Relaxed structures from a DFT study of these cases:
- an O vacancy with added 2 H near the interface of monoclinic HfO2(001) on amorphous SiO2
- an O vacancy near the interface of monoclinic HfO2(001) on amorphous SiO2

They can include metastable forms and reference structures, such as a clean host or a free molecule. Learned potentials proposed many of the starting structures, and made any amorphous part.

A periodic cell (H2Hf50O177Si39, charge +1, net moment 1 μB), relaxed in r2SCAN:
268
Lattice="11.4649 0 0 0.1224 11.5557 0 0 0 26.6217" pbc="T T T"
O 0.52 4.086 0.044
O 10.473 1.844 0.098
O 2.866 8.648 0.082
O 7.921 8.843 0.109
O 3.43 11.325 0.085
O 1.161 6.737 0.196
O 6.129 4.165 0.305
O 2.767 2.3 0.513
O 9.63 5.301 0.53
O 0.574 9.315 0.505
O 7.436 0.255 0.628
Hf 5.662 11.405 0.669
O 5.446 7.011 0.758
Hf 3.532 6.784 0.929
Hf 9.98 9.023 0.964
Hf 0.764 2.242 1.209
Hf 7.741 4.499 1.235
Hf 9.109 0.795 1.394
Hf 4.705 3.195 1.38
Hf 2.39 10.105 1.536
Hf 0.117 5.591 1.569
O 3.59 4.904 1.747
Hf 6.809 7.996 1.671
O 1.173 0.321 1.772
O 8.288 2.695 1.808
O 5.832 9.731 1.884
O 10.616 7.362 2
O 5.46 1.458 2.373
O 10.116 10.7 2.4
O 0.898 3.782 2.538
O 7.736 6.173 2.465
O 3.275 8.365 2.56
O 10.8 1.758 2.737
O 8.6 8.681 2.722
O 6.283 4.034 2.829
O 1.659 6.286 2.811
O 3.838 10.98 2.776
O 3.529 2.862 3.238
O 10.316 5.126 3.235
O 8.131 0.57 3.291
O 1.232 9.747 3.268
O 5.88 7.59 3.504
Hf 0.2 0.012 3.644
Hf 7.122 2.299 3.68
Hf 2.604 4.631 3.682
Hf 9.479 6.978 3.7
Hf 4.819 9.358 3.734
Hf 3.96 1.061 4.026
Hf 10.845 3.362 4.141
Hf 1.755 7.942 4.11
Hf 8.658 10.311 4.086
Hf 6.306 5.697 4.169
O 1.921 0.802 4.413
O 6.642 10.049 4.447
O 8.838 3.049 4.504
O 4.307 5.406 4.472
O 11.21 7.574 4.559
O 5.851 1.319 5.05
O 10.535 10.558 5.048
O 1.293 3.645 5.1
O 8.21 5.932 5.124
O 3.629 8.252 5.151
O 11.129 1.478 5.34
O 4.357 10.73 5.345
O 6.58 3.783 5.401
O 2.039 6.087 5.398
O 8.928 8.393 5.376
O 3.582 2.055 5.923
O 1.347 8.984 5.918
O 8.27 11.296 5.942
O 10.482 4.381 5.967
O 5.947 6.586 6.071
Hf 1.574 1.759 6.277
Hf 8.471 4.055 6.332
Hf 10.834 8.639 6.327
Hf 6.272 10.959 6.28
Hf 3.909 6.377 6.353
Hf 9.894 0.43 6.705
Hf 5.298 2.755 6.724
Hf 3.086 9.667 6.726
Hf 0.754 5.087 6.768
Hf 7.69 7.351 6.784
O 2.134 11.472 7.045
O 8.937 2.236 7.14
O 4.353 4.546 7.141
O 6.681 9.109 7.084
O 11.279 6.865 7.222
O 6.193 1.043 7.681
O 1.644 3.388 7.722
O 10.866 10.292 7.651
O 8.562 5.641 7.787
O 3.997 7.976 7.756
O 4.766 10.534 7.927
O 0.093 1.317 7.952
O 6.997 3.616 8.011
O 2.426 5.963 7.999
O 9.332 8.203 8.036
O 8.829 0.105 8.545
O 2.004 9.344 8.502
O 4.281 2.452 8.597
O 11.137 4.735 8.641
O 6.676 7.037 8.735
Hf 7.903 1.867 8.919
Hf 3.292 4.272 8.946
Hf 5.655 8.803 8.945
Hf 1.091 11.139 8.872
Hf 10.226 6.543 9.066
Hf 4.706 0.561 9.248
Hf 9.385 9.838 9.343
Hf 0.166 2.92 9.368
Hf 7.092 5.168 9.383
Hf 2.505 7.587 9.431
O 2.702 0.298 9.702
O 7.382 9.589 9.678
O 9.624 2.487 9.859
O 5.103 4.923 9.855
O 0.51 7.18 9.879
O 11.262 10.145 10.209
O 6.534 0.859 10.314
O 2.045 3.161 10.321
O 4.41 7.787 10.388
O 8.874 5.47 10.499
O 5.136 10.265 10.511
O 0.414 1.004 10.555
O 7.339 3.307 10.59
O 2.725 5.713 10.562
H 4.019 2.649 10.717
O 9.703 7.949 10.736
O 4.279 1.787 11.08
O 2.113 8.882 11.114
O 8.953 10.935 11.145
O 11.265 3.883 11.254
Hf 2.202 1.172 11.594
Hf 9.257 3.627 11.612
Hf 4.583 5.808 11.65
H 6.67 6.025 11.577
Hf 7.058 10.412 11.594
Hf 0.154 8.272 11.694
Hf 10.727 11.503 11.836
Hf 6.243 2.191 11.908
Hf 3.875 9.423 11.904
Hf 1.613 4.592 12.027
O 7.439 8.619 12.218
O 3.13 11.174 12.336
Hf 8.53 7.007 12.355
O 5.079 3.799 12.614
O 1.46 6.894 12.577
O 10.983 9.818 12.725
O 9.699 1.649 12.824
O 7.285 0.641 12.919
O 2.563 2.839 12.862
O 3.983 7.703 13.038
O 0.73 0.614 13.12
O 7.687 3.048 13.107
O 9.37 4.949 13.108
O 5.52 10.447 13.102
O 10.507 7.071 13.158
O 3.24 5.375 13.309
O 4.811 1.506 13.592
Si 4.014 3.004 13.588
O 0.496 4.763 13.643
Si 2.693 6.886 13.623
Si 8.328 1.668 13.708
Si 10.627 5.581 13.95
O 8.118 6.971 14.32
O 1.609 9.802 14.26
Si 5.194 11.524 14.268
Si 0.864 11.274 14.467
O 10.812 11.065 15.043
O 3.847 3.392 15.098
O 2.259 7.384 15.103
O 3.969 10.934 15.096
O 8.246 1.641 15.324
O 6.172 0.216 15.407
O 10.45 5.414 15.547
O 8.94 9.178 15.509
Si 1.583 8.79 15.553
O 1.587 0.417 15.676
Si 8.244 7.707 15.739
O 11.488 8.665 15.931
Si 10.333 9.819 15.991
Si 6.908 1.361 16.268
Si 2.932 11.099 16.314
O 6.017 2.722 16.418
O 6.778 7.858 16.377
Si 4.612 3.553 16.504
O 4.766 5.144 16.714
O 2.406 9.6 16.704
O 9.074 6.965 16.947
Si 10.287 5.906 17.082
O 10.216 10.381 17.482
O 3.464 0.321 17.552
O 3.573 2.972 17.582
O 0.189 6.618 17.577
O 4.589 7.694 17.623
O 7.197 0.771 17.74
Si 6.099 8.302 17.762
Si 4.221 6.13 17.891
O 6.332 9.889 17.863
O 2.643 5.977 18.107
O 10.029 4.745 18.224
Si 3.104 1.669 18.397
O 1.523 1.66 18.688
Si 7.035 11.054 18.742
Si 1.242 6.388 18.778
Si 10.074 10.589 19.068
O 5.021 5.622 19.2
O 6.678 7.667 19.152
O 8.478 10.663 19.387
O 10.743 0.375 19.474
O 1.411 7.736 19.635
O 3.989 1.688 19.727
Si 10.732 4.405 19.685
O 0.674 5.21 19.726
Si 0.4 1.471 19.85
O 11.048 2.852 19.945
O 10.788 9.365 19.859
O 5.948 11.333 19.903
Si 6.164 6.405 20.025
O 7.407 5.437 20.317
Si 0.762 8.932 20.48
O 1.832 10.16 20.46
Si 4.838 0.754 20.724
O 9.818 4.857 20.945
O 1.2 1.032 21.214
O 5.461 6.797 21.444
O 5.874 1.688 21.527
Si 8.345 5.007 21.562
Si 2.201 11.261 21.608
O 3.813 11.543 21.61
O 5.228 4.172 21.968
O 0.55 8.498 22.033
O 7.763 3.591 22.162
Si 6.262 2.991 22.376
Si 5.03 5.681 22.536
O 8.3 6.188 22.699
O 1.694 10.627 23.036
O 3.538 5.81 23.081
Si 0.732 9.339 23.401
O 5.99 5.821 23.834
O 6.059 2.481 23.912
Si 7.38 6.595 23.988
O 10.756 9.802 23.95
O 10.112 0.698 24.323
O 7.097 8.159 24.256
O 11.221 2.987 24.406
O 1.695 4.685 24.353
Si 3.21 5.175 24.543
O 8.259 10.412 24.497
O 3.52 1.433 24.584
O 1.321 8.403 24.583
O 10.691 5.502 24.754
Si 9.79 10.763 24.795
Si 4.8 2.433 24.899
O 4.127 3.89 24.94
Si 0.318 4.361 25.053
Si 11.073 1.614 25.196
O 8.119 6.018 25.32
Si 7.255 9.409 25.288
O 1.109 1.077 25.671
O 3.442 6.231 25.69
O 5.923 10.195 25.714
Si 9.666 6.212 25.774
Si 2.744 1.098 25.97
O 10.119 7.723 26.004
Si 1.366 8.221 26.18
O 5.202 1.828 26.373
O 9.956 10.77 26.418

A periodic cell (H2Hf50O177Si39, charge +3, net moment 1 μB), relaxed in r2SCAN:
268
Lattice="11.4649 0 0 0.1224 11.5557 0 0 0 26.6217" pbc="T T T"
O 0.533 4.085 0.015
O 10.472 1.849 0.067
O 2.888 8.645 0.063
O 7.94 8.859 0.103
O 3.432 11.32 0.075
O 1.19 6.737 0.191
O 6.105 4.162 0.276
O 2.772 2.292 0.493
O 9.649 5.292 0.536
O 0.591 9.309 0.478
O 7.439 0.267 0.595
Hf 5.671 11.403 0.616
O 5.488 7.009 0.719
Hf 3.574 6.784 0.869
Hf 9.998 9.022 0.934
Hf 0.767 2.24 1.169
Hf 7.728 4.51 1.188
Hf 4.688 3.193 1.338
Hf 9.115 0.797 1.352
Hf 0.131 5.589 1.538
Hf 2.393 10.098 1.511
Hf 6.825 8.011 1.648
O 3.587 4.918 1.737
O 1.172 0.314 1.757
O 8.277 2.703 1.782
O 5.837 9.742 1.877
O 10.634 7.366 1.996
O 5.457 1.467 2.357
O 7.744 6.175 2.446
O 10.116 10.706 2.387
O 0.902 3.777 2.512
O 3.275 8.357 2.552
O 10.799 1.759 2.709
O 8.609 8.68 2.719
O 6.28 4.048 2.796
O 1.634 6.276 2.837
O 3.827 10.972 2.776
O 3.519 2.857 3.214
O 10.319 5.121 3.221
O 8.118 0.562 3.26
O 1.222 9.734 3.251
O 5.874 7.586 3.476
Hf 7.112 2.296 3.62
Hf 0.314 11.554 3.6
Hf 2.611 4.629 3.652
Hf 9.493 6.969 3.667
Hf 4.818 9.352 3.709
Hf 3.96 1.059 3.989
Hf 10.853 3.357 4.091
Hf 6.309 5.701 4.126
Hf 1.759 7.94 4.088
Hf 8.651 10.316 4.058
O 1.917 0.792 4.397
O 8.84 3.033 4.482
O 4.31 5.404 4.473
O 6.642 10.024 4.463
O 11.214 7.559 4.572
O 5.846 1.312 5.032
O 10.528 10.542 5.04
O 1.284 3.64 5.081
O 8.207 5.926 5.111
O 3.633 8.248 5.155
O 11.119 1.464 5.317
O 4.355 10.725 5.344
O 6.572 3.782 5.358
O 2.046 6.083 5.42
O 8.931 8.387 5.384
O 3.571 2.061 5.9
O 10.48 4.393 5.938
O 1.353 8.99 5.913
O 8.264 11.313 5.925
O 5.957 6.609 6.052
Hf 1.567 1.733 6.222
Hf 8.475 4.039 6.261
Hf 3.925 6.374 6.335
Hf 10.846 8.645 6.301
Hf 6.266 10.969 6.262
Hf 9.893 0.417 6.669
Hf 5.295 2.759 6.664
Hf 0.74 5.085 6.721
Hf 7.704 7.357 6.747
Hf 3.098 9.667 6.71
O 2.12 11.457 7.037
O 8.956 2.231 7.132
O 4.339 4.548 7.145
O 6.726 9.126 7.13
O 11.304 6.874 7.245
O 6.186 1.072 7.669
O 1.621 3.382 7.695
O 10.862 10.291 7.651
O 8.606 5.649 7.771
O 4.004 7.967 7.78
O 0.077 1.312 7.94
O 7.012 3.631 7.945
O 4.782 10.526 7.934
O 2.412 5.948 8.046
O 9.342 8.189 8.074
O 8.803 0.078 8.54
O 2.002 9.312 8.51
O 4.275 2.472 8.553
O 11.12 4.718 8.633
O 6.635 6.992 8.707
Hf 1.069 11.131 8.849
Hf 7.878 1.853 8.853
Hf 3.172 4.179 8.867
Hf 5.666 8.801 8.917
Hf 10.285 6.54 9.044
Hf 4.673 0.61 9.261
Hf 7.213 5.185 9.274
Hf 9.393 9.842 9.343
Hf 0.1 2.885 9.354
Hf 2.509 7.59 9.41
O 2.691 0.269 9.663
O 7.405 9.475 9.78
O 9.57 2.485 9.873
O 5.146 4.831 9.877
O 0.556 7.121 9.923
H 5.34 3.922 10.155
O 11.266 10.113 10.212
O 6.585 0.777 10.289
O 1.956 3.162 10.29
O 4.444 7.667 10.424
O 0.422 0.992 10.533
O 7.241 3.301 10.513
O 8.838 5.474 10.529
O 5.114 10.21 10.5
O 2.873 5.527 10.641
O 9.728 7.914 10.818
O 4.324 1.655 11.05
O 2.147 8.858 11.114
O 8.966 10.896 11.174
O 11.202 3.887 11.271
Hf 2.296 1.209 11.513
Hf 7.036 10.526 11.521
Hf 9.183 3.583 11.61
Hf 4.544 5.97 11.721
Hf 0.195 8.286 11.713
Hf 6.129 2.147 11.843
Hf 3.865 9.483 11.933
Hf 10.759 11.518 11.851
Hf 1.523 4.551 12.033
Hf 8.695 6.922 12.382
O 7.341 8.595 12.357
O 3.105 11.178 12.359
O 5.005 3.865 12.479
O 1.486 6.853 12.556
O 10.999 9.813 12.722
O 9.652 1.672 12.783
O 2.551 2.883 12.82
O 7.248 0.658 12.881
O 7.63 3.067 13.047
O 3.997 7.68 13.03
O 0.741 0.636 13.097
O 9.373 4.974 13.101
O 5.541 10.473 13.088
O 10.573 7.043 13.234
O 3.264 5.385 13.313
H 6.983 8.562 13.258
Si 4.002 3.077 13.55
O 4.806 1.571 13.587
Si 8.277 1.7 13.676
O 0.502 4.724 13.69
Si 2.678 6.876 13.651
Si 10.637 5.533 14.017
O 1.621 9.814 14.249
Si 5.078 0.02 14.259
O 8.135 7.054 14.305
Si 0.891 11.306 14.456
O 10.834 11.093 15.018
O 3.873 3.473 15.055
O 2.25 7.405 15.102
O 3.981 10.956 15.066
O 8.232 1.683 15.284
O 6.19 0.246 15.379
O 8.964 9.216 15.505
O 10.404 5.343 15.585
Si 1.591 8.827 15.566
O 1.617 0.442 15.659
Si 8.289 7.742 15.766
O 11.502 8.708 15.953
Si 10.353 9.873 16.001
Si 6.91 1.394 16.261
Si 2.962 11.13 16.309
O 6.01 2.745 16.389
O 6.814 7.87 16.374
Si 4.614 3.589 16.489
O 4.785 5.175 16.705
O 2.444 9.626 16.692
O 9.135 6.996 16.943
Si 10.31 5.897 17.12
O 3.504 0.353 17.532
O 3.56 2.991 17.536
O 0.25 6.578 17.529
O 10.227 10.452 17.475
O 4.627 7.715 17.623
O 7.211 0.798 17.719
Si 6.134 8.322 17.77
O 6.376 9.909 17.834
Si 4.265 6.15 17.906
O 2.691 5.992 18.13
O 10.032 4.777 18.279
Si 3.124 1.695 18.389
O 1.546 1.659 18.688
Si 7.052 11.08 18.73
Si 1.277 6.403 18.773
Si 10.088 10.633 19.073
O 5.093 5.634 19.19
O 6.726 7.691 19.151
O 8.492 10.702 19.381
O 10.758 0.412 19.487
O 1.415 7.778 19.583
O 4.025 1.729 19.705
Si 10.767 4.432 19.73
O 0.7 5.249 19.74
O 10.799 9.394 19.838
Si 0.429 1.493 19.862
O 5.946 11.346 19.868
O 11.096 2.881 19.96
Si 6.222 6.424 20.031
O 7.473 5.47 20.335
O 1.844 10.186 20.445
Si 0.774 8.959 20.457
Si 4.856 0.775 20.704
O 9.868 4.872 21.001
O 1.224 1.052 21.224
O 5.501 6.807 21.442
O 5.909 1.688 21.507
O 3.709 0.011 21.589
Si 8.383 5.011 21.59
Si 2.223 11.274 21.601
O 5.261 4.175 21.938
O 0.565 8.508 22.006
O 7.791 3.589 22.162
Si 6.289 2.991 22.357
Si 5.053 5.678 22.514
O 8.324 6.17 22.748
O 3.551 5.798 23.04
O 1.72 10.627 23.028
Si 0.757 9.337 23.379
O 5.986 5.804 23.837
O 6.063 2.484 23.893
Si 7.375 6.569 24.012
O 10.785 9.793 23.952
O 10.119 0.693 24.297
O 1.686 4.723 24.322
O 7.107 8.136 24.268
O 11.243 2.982 24.373
Si 3.213 5.17 24.498
O 8.277 10.399 24.478
O 3.523 1.412 24.559
O 1.343 8.388 24.559
O 10.67 5.486 24.741
Si 9.806 10.758 24.772
Si 4.796 2.424 24.864
O 4.101 3.871 24.919
Si 0.32 4.362 25.02
Si 11.078 1.613 25.162
Si 7.273 9.401 25.268
O 8.098 5.997 25.368
O 3.466 6.224 25.649
O 1.11 1.077 25.666
O 5.934 10.182 25.694
Si 9.661 6.195 25.772
Si 2.749 1.088 25.944
O 10.123 7.705 26.003
Si 1.388 8.214 26.152
O 5.197 1.819 26.347
O 9.965 10.774 26.403

A periodic cell (H2Hf50O177Si39), relaxed in r2SCAN:
268
Lattice="11.4649 0 0 0.1224 11.5557 0 0 0 26.6217" pbc="T T T"
O 0.527 4.08 0.048
O 10.486 1.833 0.098
O 2.872 8.646 0.084
O 7.927 8.829 0.107
O 3.443 11.322 0.082
O 1.171 6.731 0.202
O 6.144 4.167 0.303
O 2.774 2.297 0.509
O 9.633 5.296 0.521
O 0.578 9.308 0.51
O 7.444 0.243 0.626
Hf 5.669 11.398 0.682
O 5.451 7.01 0.754
Hf 3.539 6.781 0.939
Hf 9.985 9.016 0.972
Hf 0.773 2.233 1.217
Hf 7.752 4.491 1.242
Hf 9.115 0.787 1.401
Hf 4.718 3.195 1.386
Hf 2.398 10.099 1.544
Hf 0.124 5.583 1.579
O 3.601 4.902 1.746
Hf 6.814 7.986 1.679
O 1.181 0.313 1.767
O 8.295 2.684 1.803
O 5.842 9.724 1.885
O 10.62 7.353 1.996
O 5.465 1.447 2.365
O 10.121 10.69 2.396
O 0.904 3.772 2.539
O 7.74 6.165 2.464
O 3.281 8.352 2.56
O 10.805 1.748 2.735
O 8.605 8.672 2.721
O 6.285 4.023 2.824
O 1.664 6.272 2.82
O 3.849 10.969 2.772
O 3.539 2.858 3.232
O 10.318 5.117 3.229
O 8.137 0.562 3.29
O 1.24 9.739 3.266
O 5.883 7.58 3.505
Hf 0.203 0.004 3.65
Hf 7.126 2.292 3.687
Hf 2.609 4.621 3.697
Hf 9.485 6.971 3.707
Hf 4.825 9.35 3.747
Hf 3.962 1.054 4.027
Hf 10.854 3.354 4.15
Hf 1.766 7.934 4.124
Hf 8.655 10.303 4.097
Hf 6.306 5.685 4.18
O 1.924 0.798 4.399
O 6.641 10.04 4.449
O 8.845 3.045 4.494
O 4.31 5.389 4.483
O 11.217 7.561 4.558
O 5.853 1.312 5.038
O 10.537 10.554 5.045
O 1.302 3.642 5.097
O 8.214 5.929 5.117
O 3.638 8.249 5.154
O 11.134 1.472 5.333
O 4.36 10.732 5.341
O 6.586 3.774 5.387
O 2.049 6.082 5.418
O 8.937 8.388 5.37
O 3.58 2.045 5.91
O 1.35 8.983 5.905
O 8.266 11.286 5.941
O 10.492 4.374 5.965
O 5.95 6.563 6.079
Hf 1.573 1.75 6.285
Hf 8.477 4.047 6.331
Hf 10.843 8.625 6.335
Hf 6.263 10.956 6.299
Hf 3.911 6.344 6.391
Hf 9.894 0.417 6.71
Hf 5.293 2.749 6.719
Hf 3.093 9.665 6.734
Hf 0.769 5.068 6.797
Hf 7.693 7.351 6.787
O 2.13 11.466 7.031
O 8.946 2.231 7.126
O 6.677 9.101 7.072
O 4.344 4.519 7.158
O 11.295 6.858 7.229
O 10.865 10.275 7.647
O 6.193 1.046 7.668
O 1.63 3.357 7.716
O 8.561 5.631 7.776
O 3.99 7.962 7.757
O 0.075 1.29 7.943
O 4.771 10.524 7.936
O 6.998 3.616 7.983
O 2.441 5.904 8.039
O 9.335 8.195 8.023
O 8.836 0.097 8.537
O 1.979 9.332 8.466
O 4.284 2.445 8.58
O 11.122 4.728 8.646
O 6.703 7.051 8.723
Hf 7.885 1.854 8.907
Hf 1.083 11.126 8.873
Hf 3.318 4.2 9.038
Hf 5.655 8.802 8.95
Hf 10.223 6.549 9.074
Hf 4.708 0.589 9.308
Hf 0.116 2.891 9.361
Hf 7.086 5.167 9.356
Hf 2.49 7.587 9.42
Hf 9.385 9.827 9.358
O 2.714 0.244 9.669
O 7.384 9.594 9.665
O 5.092 5.02 9.801
O 9.587 2.453 9.871
O 0.482 7.212 9.87
O 11.268 10.134 10.214
O 6.602 0.832 10.275
O 1.96 3.127 10.268
O 4.426 7.745 10.38
O 0.455 0.982 10.544
O 8.842 5.473 10.499
O 5.145 10.232 10.522
O 7.28 3.323 10.552
O 2.604 5.841 10.638
O 9.672 7.96 10.716
O 4.331 1.615 11.109
O 2.141 8.879 11.054
O 8.972 10.911 11.161
O 11.234 3.829 11.255
H 3.625 4.134 11.276
Hf 2.326 1.13 11.551
Hf 9.213 3.614 11.608
Hf 4.492 5.759 11.64
H 6.601 6.034 11.594
Hf 7.06 10.421 11.59
Hf 0.163 8.32 11.697
Hf 6.141 2.177 11.846
Hf 10.756 11.536 11.838
Hf 3.896 9.376 11.902
Hf 1.659 4.459 11.975
O 7.413 8.613 12.202
Hf 8.501 7.001 12.321
O 3.082 11.081 12.359
O 11.01 9.855 12.745
O 9.671 1.628 12.82
O 5.117 3.805 12.75
O 1.427 7.222 12.82
O 7.231 0.641 12.894
O 2.569 2.773 12.888
O 4.06 7.615 13.006
O 0.738 0.628 13.13
O 7.665 3.043 13.053
O 9.369 4.929 13.099
O 10.454 7.077 13.101
O 5.512 10.418 13.113
O 3.139 5.39 13.288
O 0.527 4.843 13.544
Si 4.013 2.964 13.629
O 4.791 1.477 13.667
Si 8.279 1.669 13.666
Si 2.72 6.928 13.684
Si 10.637 5.598 13.887
O 8.087 6.946 14.297
O 1.655 9.827 14.309
Si 5.2 11.489 14.285
Si 0.898 11.293 14.474
O 3.777 3.39 15.127
O 4.002 10.885 15.148
O 10.866 11.05 15.102
O 2.45 7.44 15.208
O 8.216 1.658 15.289
O 6.197 0.172 15.415
O 10.502 5.415 15.495
O 8.996 9.126 15.47
Si 1.646 8.806 15.586
O 1.634 0.468 15.666
Si 8.254 7.679 15.706
O 11.543 8.614 15.917
Si 10.383 9.763 15.981
Si 6.898 1.357 16.246
Si 2.945 11.13 16.332
O 5.983 2.706 16.398
O 6.804 7.881 16.372
Si 4.595 3.564 16.498
O 4.772 5.158 16.69
O 2.382 9.658 16.773
O 9.065 6.905 16.912
Si 10.299 5.872 17.034
O 10.214 10.266 17.492
O 3.492 0.37 17.557
O 3.588 3.025 17.629
O 0.178 6.597 17.571
O 4.604 7.708 17.61
O 7.204 0.791 17.729
Si 6.115 8.314 17.75
Si 4.223 6.146 17.864
O 6.34 9.901 17.867
O 2.647 5.996 18.094
O 10.045 4.698 18.173
Si 3.117 1.704 18.409
O 1.533 1.686 18.687
Si 7.042 11.075 18.73
Si 1.235 6.368 18.763
O 6.684 7.672 19.145
Si 10.077 10.56 19.059
O 5.016 5.632 19.178
O 10.769 0.35 19.412
O 8.483 10.683 19.382
Si 10.729 4.376 19.645
O 1.376 7.705 19.643
O 0.682 5.165 19.692
Si 0.4 1.455 19.827
O 3.982 1.71 19.754
O 11.025 2.822 19.939
O 10.77 9.362 19.908
O 5.954 11.356 19.891
Si 6.159 6.408 20.007
O 7.395 5.429 20.298
Si 0.751 8.908 20.493
O 1.835 10.125 20.46
Si 4.837 0.757 20.726
O 9.811 4.853 20.897
O 1.19 1.003 21.194
O 5.457 6.793 21.429
O 5.87 1.678 21.548
Si 8.346 5.005 21.533
Si 2.2 11.239 21.596
O 3.811 11.526 21.597
O 5.231 4.168 21.965
O 0.559 8.472 22.048
O 7.767 3.59 22.144
Si 6.268 2.99 22.378
Si 5.036 5.68 22.529
O 8.308 6.19 22.667
O 1.697 10.615 23.03
O 3.547 5.81 23.084
Si 0.737 9.328 23.407
O 6.008 5.823 23.817
O 6.078 2.492 23.919
O 10.759 9.796 23.946
Si 7.398 6.598 23.967
O 7.111 8.16 24.243
O 10.124 0.691 24.323
O 11.231 2.981 24.41
O 1.711 4.671 24.357
Si 3.221 5.175 24.549
O 8.266 10.409 24.498
O 3.537 1.437 24.584
O 1.327 8.399 24.591
O 10.712 5.5 24.752
Si 9.797 10.757 24.798
Si 4.816 2.436 24.905
O 4.144 3.894 24.939
Si 0.331 4.354 25.058
Si 11.086 1.606 25.198
O 8.143 6.015 25.289
Si 7.262 9.403 25.291
O 1.123 1.066 25.66
O 3.448 6.234 25.69
O 5.93 10.189 25.716
Si 9.68 6.21 25.769
Si 2.757 1.095 25.969
O 10.132 7.721 25.999
Si 1.372 8.215 26.189
O 5.216 1.829 26.376
O 9.965 10.761 26.417
